Relaxed structures: Pa-3 MgTe2(100) on P21/c TaON(100)

1 cell of MgTe2(100) on 2 of TaON(100), with [001] along [011]; the film is strained by +3.9% and +1.0% in the plane and −1.4% along its normal. The learned potential PET-MAD placed the film on the substrate, for up to three pairs of terminations. DFT then relaxed up to 6 Å on each side of the interface, with the rest of the substrate held and the rest of the film rigid, and the same atoms of each slab alone.

The interface (14 Mg, 32 N, 32 O, 32 Ta and 28 Te atoms), relaxed in r2SCAN+rVV10:
138
Lattice="5.0313 5.1739 0 -5.0313 5.1739 0 0 0 56" pbc="T T F"
O 1.349 2.797 6.628
O -3.862 5.383 6.628
O 1.169 5.383 6.628
O 1.348 7.971 6.628
Ta 0.358 3.987 7.773
Ta -2.874 6.575 7.77
Ta 2.157 6.575 7.77
Ta 0.358 9.161 7.773
N -1.252 2.757 8.363
N -1.264 5.346 8.361
N 3.767 5.346 8.361
N -1.252 7.931 8.363
N 1.22 2.645 9.116
N -3.737 5.233 9.115
N 1.295 5.233 9.115
N 1.22 7.819 9.116
Ta -0.277 1.399 9.73
Ta -2.238 3.986 9.728
Ta 2.793 3.986 9.728
Ta -0.277 6.573 9.73
O -1.636 2.288 10.856
O -0.88 4.875 10.854
O 4.152 4.875 10.854
O -1.636 7.462 10.856
O 0.858 1.373 11.508
O -3.372 3.96 11.507
O 1.659 3.96 11.507
O 0.857 6.547 11.508
Ta 0.225 4.829 12.612
Ta -2.74 7.416 12.612
Ta 2.291 7.416 12.612
Ta 0.225 10.003 12.612
N -1.226 3.582 13.343
N -1.29 6.169 13.343
N 3.742 6.169 13.343
N -1.226 8.756 13.343
N 1.226 3.473 13.903
N -3.742 6.06 13.903
N 1.29 6.06 13.903
N 1.226 8.647 13.903
Ta -0.225 2.226 14.634
Ta -2.291 4.813 14.634
Ta 2.74 4.813 14.634
Ta -0.225 7.4 14.634
O -1.652 3.083 15.758
O -0.864 5.67 15.758
O 4.168 5.67 15.758
O -1.652 8.257 15.758
O 0.864 2.208 16.376
O -3.379 4.795 16.376
O 1.652 4.795 16.376
O 0.864 7.382 16.376
Ta 0.225 0.478 17.5
Ta -2.74 3.065 17.5
Ta 2.291 3.065 17.5
Ta 0.225 5.652 17.5
N -1.29 1.818 18.231
N -1.226 4.405 18.231
N 3.805 4.405 18.231
N -1.29 6.992 18.231
N 1.29 1.709 18.791
N -3.805 4.296 18.791
N 1.226 4.296 18.791
N 1.29 6.883 18.791
Ta -0.225 3.049 19.522
Ta -2.291 5.636 19.522
Ta 2.74 5.636 19.522
Ta -0.225 8.223 19.522
O -0.857 1.314 20.636
O -1.658 3.912 20.639
O 3.377 3.911 20.639
O -0.862 6.49 20.643
O 0.881 3.02 21.254
O -3.39 5.603 21.276
O 1.643 5.612 21.278
O 0.869 8.195 21.27
Ta 0.258 1.303 22.388
Ta -2.779 3.899 22.397
Ta 2.266 3.897 22.394
Ta 0.244 6.476 22.4
N -1.279 2.651 23.003
N -1.281 7.819 23.039
N -1.23 5.221 23.082
N 3.814 5.226 23.069
N 1.281 2.551 23.695
N 1.275 7.731 23.726
N -3.783 5.141 23.769
N 1.238 5.136 23.755
Ta 2.83 6.522 24.325
Ta -0.309 3.884 24.377
Ta -2.207 6.517 24.37
Ta -0.305 9.085 24.425
O -1.183 2.461 25.487
O -1.101 7.609 25.499
O -1.266 5.058 25.607
O 3.527 5.069 25.568
Te 1.831 2.532 27.055
Te 1.018 9.056 27.105
Mg -1.504 5.109 27.612
Mg 3.446 5.129 27.594
Te 0.911 6.553 28.293
Te -0.421 2.511 28.603
Te 3.353 3.97 30.332
Te -2.789 5.116 30.368
Mg 0.856 7.674 31.136
Mg 0.87 2.5 31.183
Te -0.513 5.098 31.927
Te 3.377 6.237 31.939
Te 0.857 8.824 33.843
Te 2 2.506 33.853
Mg -1.663 5.096 34.624
Mg 3.366 5.098 34.628
Te -0.297 2.51 35.4
Te 0.849 6.535 35.413
Te 3.368 3.946 37.312
Te -2.809 5.096 37.324
Mg 0.855 2.51 38.097
Mg 0.858 7.682 38.097
Te -0.513 5.098 38.872
Te 3.377 6.237 38.883
Te 2 2.506 40.798
Te 0.857 8.824 40.788
Mg -1.663 5.096 41.569
Mg 3.366 5.098 41.573
Te -0.297 2.51 42.345
Te 0.849 6.535 42.358
Te 3.368 3.946 44.257
Te -2.809 5.096 44.269
Mg 0.909 2.502 45.078
Mg 0.851 7.743 45.086
Te -0.468 5.113 45.73
Te 3.393 6.274 45.765
Te 1.947 2.446 47.888
Te 0.781 8.757 47.909
Mg -1.586 4.957 48.297
Mg 3.229 5.159 48.323
Te -0.447 2.435 49.306
Te 0.771 6.367 49.367

The strained slab of Pa-3 MgTe2(100) alone (14 Mg and 28 Te atoms), relaxed in r2SCAN+rVV10:
42
Lattice="5.0313 5.1739 0 -5.0313 5.1739 0 0 0 35.84" pbc="T T F"
Te 2.176 2.545 6.71
Te 0.958 8.95 6.651
Mg 3.533 4.999 7.699
Mg -1.721 5.196 7.728
Te -0.214 2.534 8.137
Te 0.944 6.567 8.119
Te 3.366 3.876 10.258
Te -2.847 5.049 10.291
Mg 0.812 2.487 10.946
Mg 0.871 7.596 10.939
Te -0.501 5.067 11.749
Te 3.388 6.207 11.761
Te 2.011 2.475 13.675
Te 0.869 8.794 13.665
Mg -1.652 5.066 14.446
Mg 3.378 5.067 14.45
Te -0.286 2.479 15.222
Te 0.861 6.504 15.235
Te 3.38 3.916 17.134
Te -2.798 5.066 17.146
Mg 0.867 2.479 17.919
Mg 0.87 7.652 17.919
Te -0.501 5.067 18.694
Te 3.388 6.207 18.706
Te 2.011 2.475 20.62
Te 0.869 8.794 20.61
Mg -1.652 5.066 21.391
Mg 3.378 5.067 21.395
Te -0.286 2.479 22.167
Te 0.861 6.504 22.18
Te 3.38 3.916 24.079
Te -2.798 5.066 24.091
Mg 0.921 2.472 24.9
Mg 0.863 7.713 24.908
Te -0.456 5.082 25.552
Te 3.405 6.244 25.587
Te 1.958 2.416 27.71
Te 0.793 8.726 27.731
Mg -1.574 4.927 28.119
Mg 3.24 5.128 28.145
Te -0.435 2.405 29.128
Te 0.783 6.336 29.189
